Relaxed crystal structures

TaRh3B (Pm-3m), relaxed in r2SCAN:
{"group": "Pm-3m", "cell": {"a": 4.067}, "sites": [["Ta", "1a", 0, 0, 0], ["Rh", "3c", 0, 0.5, 0.5], ["B", "1b", 0.5, 0.5, 0.5]]}

HfCo3B (Pm-3m), relaxed in r2SCAN:
{"group": "Pm-3m", "cell": {"a": 3.84}, "sites": [["Hf", "1a", 0, 0, 0], ["Co", "3c", 0, 0.5, 0.5], ["B", "1b", 0.5, 0.5, 0.5]]}

HfCo3B (Pm-3m), no spin, relaxed in r2SCAN:
{"group": "Pm-3m", "cell": {"a": 3.821}, "sites": [["Hf", "1a", 0, 0, 0], ["Co", "3c", 0, 0.5, 0.5], ["B", "1b", 0.5, 0.5, 0.5]]}

Hf3Ru5B2 (P4/mbm), no spin, relaxed in r2SCAN:
{"group": "P4/mbm", "cell": {"a": 9.45, "c": 3.111}, "sites": [["Hf", "2a", 0, 0, 0], ["Hf", "4g", 0.1753, 0.6753, 0], ["Ru", "2c", 0, 0.5, 0.5], ["Ru", "8j", 0.0724, 0.2205, 0.5], ["B", "4g", 0.6218, 0.1218, 0]]}
